Relaxed surfaces of Mn5Si (C2/m)

Miller indices refer to the conventional cell with roughly a = 8.8 Å, b = 2.8 Å, c = 5.6 Å, beta = 108.2°. A slab's termination, or an adsorbate's site, needn't be the most stable one. Unless it was free, the lattice is the bulk crystal's, which may come from another functional.

A (010) slab with H added as an adsorbate (1 H, 60 Mn and 12 Si atoms, net moment 0.2 μB), relaxed in RPBE with the first 36 atoms held:
73
Lattice="-2.8886 7.9469 0 -10.8216 0 0 0 0 22.6066" pbc="T T F"
Mn -6.842 1.432 5.758
Mn -1.431 1.432 5.758
Mn -9.561 3.973 5.817
Mn -4.15 3.973 5.817
Mn -12.279 6.515 5.758
Mn -6.868 6.515 5.758
Mn -9.557 1.199 5.891
Mn -4.146 1.199 5.891
Si -6.855 3.973 5.89
Si -1.444 3.973 5.89
Mn -9.564 6.747 5.891
Mn -4.153 6.747 5.891
Si -8.116 0 7.595
Mn -5.411 0 7.562
Si -2.705 0 7.595
Mn 0 0 7.562
Mn -8.086 2.63 7.582
Mn -2.676 2.63 7.582
Mn -10.801 2.689 7.583
Mn -5.39 2.689 7.583
Mn -11.035 5.316 7.582
Mn -8.32 5.258 7.583
Mn -5.624 5.316 7.582
Mn -2.909 5.258 7.583
Mn -9.545 1.336 9.227
Mn -6.834 1.338 9.222
Mn -4.134 1.336 9.227
Mn -1.423 1.338 9.222
Mn -9.561 3.973 9.24
Mn -4.15 3.973 9.24
Mn -12.287 6.609 9.222
Mn -9.576 6.611 9.227
Mn -6.876 6.609 9.222
Mn -4.165 6.611 9.227
Si -6.855 3.973 9.26
Si -1.444 3.973 9.26
Si -8.122 0.006 10.855
Mn -5.411 0 10.881
Mn 0 0 10.863
Mn -10.837 2.627 10.859
Mn -8.144 2.639 10.892
Mn -5.423 2.636 10.9
Mn -2.731 2.63 10.862
Mn -10.979 5.317 10.862
Mn -8.287 5.31 10.9
Mn -5.567 5.308 10.892
Mn -2.874 5.32 10.859
Si -5.588 7.941 10.855
Mn -6.895 1.34 12.54
Mn -4.157 1.289 12.544
Mn -1.477 1.348 12.528
Si -6.855 3.973 12.517
Si -1.444 3.973 12.455
Mn -12.234 6.599 12.528
Mn -6.815 6.607 12.54
Mn -9.553 6.658 12.544
Mn -9.613 1.303 12.553
Mn -9.597 3.96 12.553
Mn -4.114 3.987 12.553
Mn -4.097 6.644 12.553
Si -8.133 0 14.23
Si -2.688 0 14.23
Mn -5.412 2.777 14.198
Mn -8.298 5.17 14.198
Mn -5.411 0 14.301
Mn 0 0 14.314
Mn -10.895 2.814 14.306
Mn -2.815 5.133 14.306
Mn -8.15 2.549 14.35
Mn -2.707 2.545 14.409
Mn -11.003 5.402 14.409
Mn -5.56 5.398 14.35
H -1.444 3.973 15.256

A (010) slab with H added as an adsorbate (1 H, 60 Mn and 12 Si atoms, net moment 0.3 μB), relaxed in RPBE with the first 36 atoms held:
73
Lattice="-2.8886 7.9469 0 -10.8216 0 0 0 0 22.6066" pbc="T T F"
Mn -6.842 1.432 5.758
Mn -1.431 1.432 5.758
Mn -9.561 3.973 5.817
Mn -4.15 3.973 5.817
Mn -12.279 6.515 5.758
Mn -6.868 6.515 5.758
Mn -9.557 1.199 5.891
Mn -4.146 1.199 5.891
Si -6.855 3.973 5.89
Si -1.444 3.973 5.89
Mn -9.564 6.747 5.891
Mn -4.153 6.747 5.891
Si -8.116 0 7.595
Mn -5.411 0 7.562
Si -2.705 0 7.595
Mn 0 0 7.562
Mn -8.086 2.63 7.582
Mn -2.676 2.63 7.582
Mn -10.801 2.689 7.583
Mn -5.39 2.689 7.583
Mn -11.035 5.316 7.582
Mn -8.32 5.258 7.583
Mn -5.624 5.316 7.582
Mn -2.909 5.258 7.583
Mn -9.545 1.336 9.227
Mn -6.834 1.338 9.222
Mn -4.134 1.336 9.227
Mn -1.423 1.338 9.222
Mn -9.561 3.973 9.24
Mn -4.15 3.973 9.24
Mn -12.287 6.609 9.222
Mn -9.576 6.611 9.227
Mn -6.876 6.609 9.222
Mn -4.165 6.611 9.227
Si -6.855 3.973 9.26
Si -1.444 3.973 9.26
Si -8.116 0 10.845
Mn -5.412 0.007 10.869
Si -2.706 0 10.856
Mn -10.845 2.631 10.867
Mn -8.135 2.631 10.877
Mn -5.427 2.636 10.885
Mn -2.728 2.635 10.888
Mn -10.986 5.315 10.877
Mn -8.275 5.316 10.869
Mn -5.571 5.311 10.889
Mn -2.872 5.31 10.886
Mn -2.889 7.941 10.868
Mn -9.574 1.277 12.5
Mn -4.17 1.281 12.531
Mn -6.895 1.355 12.538
Mn -1.462 1.352 12.525
Mn -9.56 3.972 12.472
Si -6.848 3.969 12.506
Si -1.449 3.976 12.505
Mn -12.228 6.593 12.537
Mn -6.839 6.595 12.527
Mn -9.549 6.67 12.501
Mn -4.131 6.665 12.529
Mn -4.149 3.973 12.558
Si -8.118 0 14.213
Si -2.704 0 14.209
Mn -10.826 2.792 14.166
Mn -5.416 2.758 14.223
Mn -8.297 5.151 14.162
Mn -2.881 5.186 14.219
Mn -10.822 0.028 14.287
Mn -8.158 2.549 14.339
Mn -2.702 2.543 14.348
Mn -10.963 5.401 14.338
Mn -5.594 5.403 14.346
Mn -8.301 7.916 14.29
H -9.56 3.977 14.988

A (010) slab with N added as an adsorbate (60 Mn, 1 N and 12 Si atoms, net moment 3.3 μB), relaxed in RPBE with the first 36 atoms held:
73
Lattice="-2.8886 7.9469 0 -10.8216 0 0 0 0 22.6066" pbc="T T F"
Mn -6.842 1.432 5.758
Mn -1.431 1.432 5.758
Mn -9.561 3.973 5.817
Mn -4.15 3.973 5.817
Mn -12.279 6.515 5.758
Mn -6.868 6.515 5.758
Mn -9.557 1.199 5.891
Mn -4.146 1.199 5.891
Si -6.855 3.973 5.89
Si -1.444 3.973 5.89
Mn -9.564 6.747 5.891
Mn -4.153 6.747 5.891
Si -8.116 0 7.595
Mn -5.411 0 7.562
Si -2.705 0 7.595
Mn 0 0 7.562
Mn -8.086 2.63 7.582
Mn -2.676 2.63 7.582
Mn -10.801 2.689 7.583
Mn -5.39 2.689 7.583
Mn -11.035 5.316 7.582
Mn -8.32 5.258 7.583
Mn -5.624 5.316 7.582
Mn -2.909 5.258 7.583
Mn -9.545 1.336 9.227
Mn -6.834 1.338 9.222
Mn -4.134 1.336 9.227
Mn -1.423 1.338 9.222
Mn -9.561 3.973 9.24
Mn -4.15 3.973 9.24
Mn -12.287 6.609 9.222
Mn -9.576 6.611 9.227
Mn -6.876 6.609 9.222
Mn -4.165 6.611 9.227
Si -6.855 3.973 9.26
Si -1.444 3.973 9.26
Si -2.705 0 10.831
Si -8.116 0 10.863
Mn -5.435 0.009 10.875
Mn -10.854 2.646 10.878
Mn -8.165 2.64 10.875
Mn -5.442 2.641 10.891
Mn -2.725 2.635 10.89
Mn -10.956 5.307 10.875
Mn -8.267 5.301 10.878
Mn -5.574 5.312 10.89
Mn -2.857 5.306 10.891
Mn -13.686 7.938 10.875
Mn -9.603 1.291 12.52
Mn -4.188 1.291 12.513
Mn -1.494 1.306 12.51
Mn -6.922 1.389 12.527
Si -12.243 3.961 12.513
Mn -9.561 3.973 12.543
Si -6.878 3.986 12.514
Mn -4.15 3.973 12.534
Mn -12.198 6.558 12.527
Mn -6.805 6.641 12.51
Mn -9.518 6.656 12.52
Mn -4.111 6.656 12.513
Si -8.116 0 14.188
Si -2.706 0 14.219
Mn -10.924 2.701 14.157
Mn -5.452 2.799 14.22
Mn -2.848 5.147 14.221
Mn -8.197 5.246 14.156
Mn -5.404 0.035 14.281
Mn -2.739 2.53 14.319
Mn -5.561 5.416 14.319
Mn -2.895 7.912 14.281
Mn -8.183 2.545 14.407
Mn -10.938 5.402 14.407
N -9.561 3.974 14.621

A (010) slab (60 Mn and 12 Si atoms), relaxed in RPBE with the first 36 atoms held:
72
Lattice="-2.8886 7.9469 0 -10.8216 0 0 0 0 22.6066" pbc="T T F"
Mn -6.842 1.432 5.758
Mn -1.431 1.432 5.758
Mn -9.561 3.973 5.817
Mn -4.15 3.973 5.817
Mn -12.279 6.515 5.758
Mn -6.868 6.515 5.758
Mn -9.557 1.199 5.891
Mn -4.146 1.199 5.891
Si -6.855 3.973 5.89
Si -1.444 3.973 5.89
Mn -9.564 6.747 5.891
Mn -4.153 6.747 5.891
Si -8.116 0 7.595
Mn -5.411 0 7.562
Si -2.705 0 7.595
Mn 0 0 7.562
Mn -8.086 2.63 7.582
Mn -2.676 2.63 7.582
Mn -10.801 2.689 7.583
Mn -5.39 2.689 7.583
Mn -11.035 5.316 7.582
Mn -8.32 5.258 7.583
Mn -5.624 5.316 7.582
Mn -2.909 5.258 7.583
Mn -9.545 1.336 9.227
Mn -6.834 1.338 9.222
Mn -4.134 1.336 9.227
Mn -1.423 1.338 9.222
Mn -9.561 3.973 9.24
Mn -4.15 3.973 9.24
Mn -12.287 6.609 9.222
Mn -9.576 6.611 9.227
Mn -6.876 6.609 9.222
Mn -4.165 6.611 9.227
Si -6.855 3.973 9.26
Si -1.444 3.973 9.26
Si -8.116 0 10.85
Si -2.705 0 10.847
Mn -10.818 0 10.869
Mn -5.414 0 10.869
Mn -10.837 2.639 10.884
Mn -8.14 2.637 10.886
Mn -5.429 2.637 10.879
Mn -2.728 2.635 10.886
Mn -10.981 5.309 10.886
Mn -8.285 5.308 10.884
Mn -5.572 5.312 10.886
Mn -2.871 5.31 10.88
Mn -9.583 1.284 12.53
Mn -6.891 1.348 12.53
Mn -4.174 1.283 12.52
Mn -1.474 1.342 12.522
Si -12.265 3.975 12.512
Si -6.856 3.972 12.512
Mn -4.15 3.973 12.54
Mn -12.229 6.599 12.529
Mn -6.825 6.605 12.522
Mn -9.538 6.663 12.529
Mn -4.126 6.664 12.52
Mn -9.561 3.973 12.563
Si -8.116 0 14.223
Si -2.706 0 14.214
Mn -10.843 2.768 14.224
Mn -5.406 2.776 14.213
Mn -8.279 5.179 14.224
Mn -2.893 5.171 14.213
Mn -5.409 0.004 14.291
Mn -2.716 2.541 14.342
Mn -5.584 5.406 14.342
Mn -2.89 7.943 14.29
Mn -8.136 2.543 14.361
Mn -10.985 5.404 14.36
